Relaxed structures from a DFT study of these cases:
- interstitial O in Cu (Fm-3m)
- a neutral Cu vacancy in Cu (Fm-3m)
- O trapped at a vacancy in Cu (Fm-3m)
- O migration by the interstitial mechanism in Cu (Fm-3m)

They can include metastable forms, forms that only their symmetry keeps from distorting, and reference structures, such as a clean host or a free molecule. Many lattices were held, and may come from another functional. Learned potentials proposed many of the starting structures, and made any amorphous part.

A supercell (108 Cu and 1 O atoms), relaxed in r2SCAN:
109
Lattice="0 0 10.7382 10.7382 0 0 0 10.7382 0" pbc="T T T"
O 1.793 1.79 1.79
Cu 3.763 1.791 1.792
Cu 7.162 1.79 1.791
Cu 10.561 1.794 1.794
Cu 5.401 3.61 1.79
Cu 8.922 3.611 1.791
Cu 1.789 3.759 1.792
Cu 3.61 5.398 1.791
Cu 7.161 5.385 1.789
Cu 10.707 5.399 1.791
Cu 1.79 7.16 1.791
Cu 5.383 7.16 1.789
Cu 8.935 7.161 1.789
Cu 3.61 8.922 1.79
Cu 7.161 8.936 1.789
Cu 10.709 8.922 1.791
Cu 1.792 10.561 1.793
Cu 5.4 10.707 1.791
Cu 8.924 10.709 1.791
Cu 5.401 1.79 3.612
Cu 8.922 1.79 3.612
Cu 3.604 3.603 3.605
Cu 7.161 3.591 3.592
Cu 10.713 3.605 3.606
Cu 1.79 5.399 3.611
Cu 5.382 5.382 3.588
Cu 8.935 5.383 3.588
Cu 3.59 7.16 3.591
Cu 7.16 7.161 3.585
Cu 10.722 7.16 3.591
Cu 1.79 8.921 3.611
Cu 5.382 8.935 3.588
Cu 8.937 8.936 3.587
Cu 3.605 10.713 3.606
Cu 7.161 10.722 3.591
Cu 10.713 10.712 3.606
Cu 1.79 1.79 3.76
Cu 3.61 1.79 5.4
Cu 7.161 1.788 5.385
Cu 10.708 1.79 5.399
Cu 1.79 3.61 5.4
Cu 5.382 3.588 5.383
Cu 8.935 3.587 5.383
Cu 3.588 5.382 5.383
Cu 7.159 5.378 5.378
Cu 10.724 5.383 5.383
Cu 1.788 7.16 5.385
Cu 5.377 7.16 5.378
Cu 8.938 7.16 5.378
Cu 3.587 8.935 5.383
Cu 7.16 8.939 5.378
Cu 10.725 8.936 5.383
Cu 1.791 10.708 5.399
Cu 5.383 10.724 5.384
Cu 8.937 10.725 5.383
Cu 1.79 1.791 7.162
Cu 5.383 1.788 7.162
Cu 8.936 1.788 7.16
Cu 3.59 3.59 7.162
Cu 7.16 3.584 7.161
Cu 10.722 3.591 7.161
Cu 1.788 5.384 7.161
Cu 5.377 5.378 7.16
Cu 8.938 5.378 7.16
Cu 3.584 7.161 7.161
Cu 7.159 7.16 7.16
Cu 10.727 7.161 7.161
Cu 1.789 8.936 7.162
Cu 5.377 8.939 7.161
Cu 8.939 8.94 7.161
Cu 3.59 10.723 7.162
Cu 7.16 10.727 7.161
Cu 10.723 10.723 7.161
Cu 3.609 1.79 8.924
Cu 7.161 1.788 8.936
Cu 10.707 1.791 8.922
Cu 1.788 3.61 8.922
Cu 5.382 3.587 8.937
Cu 8.935 3.587 8.936
Cu 3.587 5.382 8.937
Cu 7.159 5.378 8.939
Cu 10.724 5.383 8.936
Cu 1.788 7.16 8.936
Cu 5.377 7.16 8.939
Cu 8.938 7.161 8.939
Cu 3.586 8.937 8.938
Cu 7.16 8.94 8.94
Cu 10.726 8.937 8.937
Cu 1.789 10.71 8.924
Cu 5.382 10.725 8.937
Cu 8.937 10.726 8.937
Cu 1.789 1.794 10.562
Cu 5.4 1.79 10.708
Cu 8.923 1.79 10.71
Cu 3.604 3.604 10.714
Cu 7.161 3.591 10.723
Cu 10.712 3.605 10.713
Cu 1.789 5.398 10.708
Cu 5.382 5.382 10.725
Cu 8.935 5.383 10.725
Cu 3.59 7.16 10.723
Cu 7.16 7.161 10.728
Cu 10.722 7.16 10.723
Cu 1.79 8.923 10.709
Cu 5.382 8.936 10.726
Cu 8.937 8.937 10.727
Cu 3.604 10.713 10.713
Cu 7.162 10.723 10.724
Cu 10.713 10.713 10.714

A supercell (107 Cu and 1 O atoms), relaxed in r2SCAN:
108
Lattice="0 0 10.7382 10.7382 0 0 0 10.7382 0" pbc="T T T"
Cu 3.578 -0.001 0
Cu 7.098 -0.001 0
Cu 1.799 1.783 -0.001
Cu 5.367 1.801 0
Cu 8.944 1.836 0
Cu 0.022 3.582 0
Cu 3.589 3.584 0
Cu 7.163 3.58 0
Cu 1.804 5.368 0
Cu 5.378 5.368 0
Cu 8.952 5.368 0
Cu 0.023 7.154 0
Cu 3.589 7.152 0
Cu 7.163 7.157 0
Cu 5.367 8.936 0
Cu 8.944 8.9 0
Cu 1.799 8.954 0
Cu 5.367 -0.001 1.801
Cu 0.026 1.8 1.801
Cu 3.574 1.792 1.792
Cu 7.149 1.794 1.795
Cu 1.794 3.576 1.79
Cu 5.363 3.581 1.794
Cu 8.95 3.579 1.795
Cu 0.007 5.368 1.796
Cu 3.576 5.368 1.792
Cu 7.156 5.368 1.795
Cu 1.794 7.16 1.789
Cu 5.363 7.155 1.794
Cu 8.95 7.157 1.795
Cu 0.026 8.936 1.8
Cu 3.575 8.945 1.792
Cu 7.149 8.943 1.795
Cu 1.799 10.737 1.784
Cu 8.945 10.737 1.837
Cu 0.023 -0.001 3.583
Cu 3.589 -0.001 3.585
Cu 7.163 -0.001 3.58
Cu 1.794 1.789 3.577
Cu 5.363 1.794 3.582
Cu 8.95 1.794 3.58
Cu 0 3.583 3.584
Cu 3.576 3.58 3.58
Cu 7.157 3.58 3.58
Cu 1.793 5.368 3.579
Cu 5.366 5.368 3.582
Cu 8.946 5.368 3.579
Cu 0 7.153 3.584
Cu 3.576 7.157 3.58
Cu 7.157 7.157 3.58
Cu 1.794 8.948 3.577
Cu 5.363 8.944 3.582
Cu 8.95 8.943 3.58
Cu 1.804 -0.001 5.369
Cu 5.378 -0.001 5.369
Cu 8.952 -0.001 5.369
Cu 0.007 1.795 5.369
Cu 3.576 1.792 5.369
Cu 7.156 1.794 5.369
Cu 1.793 3.579 5.369
Cu 5.366 3.582 5.369
Cu 8.946 3.578 5.369
Cu -0.001 5.368 5.369
Cu 3.58 5.368 5.369
Cu 7.156 5.368 5.369
Cu 1.794 7.158 5.369
Cu 5.366 7.156 5.369
Cu 8.946 7.159 5.369
Cu 0.007 8.942 5.369
Cu 3.576 8.946 5.369
Cu 7.156 8.943 5.369
Cu 3.589 -0.001 7.154
Cu 7.163 -0.001 7.157
Cu 1.794 1.789 7.161
Cu 5.363 1.794 7.156
Cu 8.95 1.794 7.158
Cu 0 3.583 7.154
Cu 3.576 3.58 7.158
Cu 7.157 3.58 7.158
Cu 1.793 5.368 7.159
Cu 5.366 5.368 7.156
Cu 8.946 5.368 7.16
Cu 0 7.154 7.154
Cu 3.576 7.157 7.158
Cu 7.157 7.157 7.158
Cu 1.795 8.948 7.161
Cu 5.363 8.943 7.156
Cu 8.95 8.943 7.158
Cu 0.023 10.737 7.155
Cu 5.367 -0.001 8.937
Cu 0.025 1.798 8.938
Cu 3.574 1.792 8.946
Cu 7.149 1.794 8.943
Cu 1.793 3.576 8.949
Cu 5.363 3.582 8.944
Cu 8.95 3.579 8.943
Cu 0.007 5.368 8.942
Cu 3.576 5.368 8.946
Cu 7.156 5.368 8.943
Cu 1.794 7.16 8.949
Cu 5.363 7.155 8.944
Cu 8.95 7.157 8.943
Cu 0.027 8.937 8.938
Cu 3.575 8.945 8.946
Cu 7.149 8.943 8.943
Cu 8.943 10.736 8.901
Cu 1.8 10.737 8.956
O 9.75 10.737 10.737
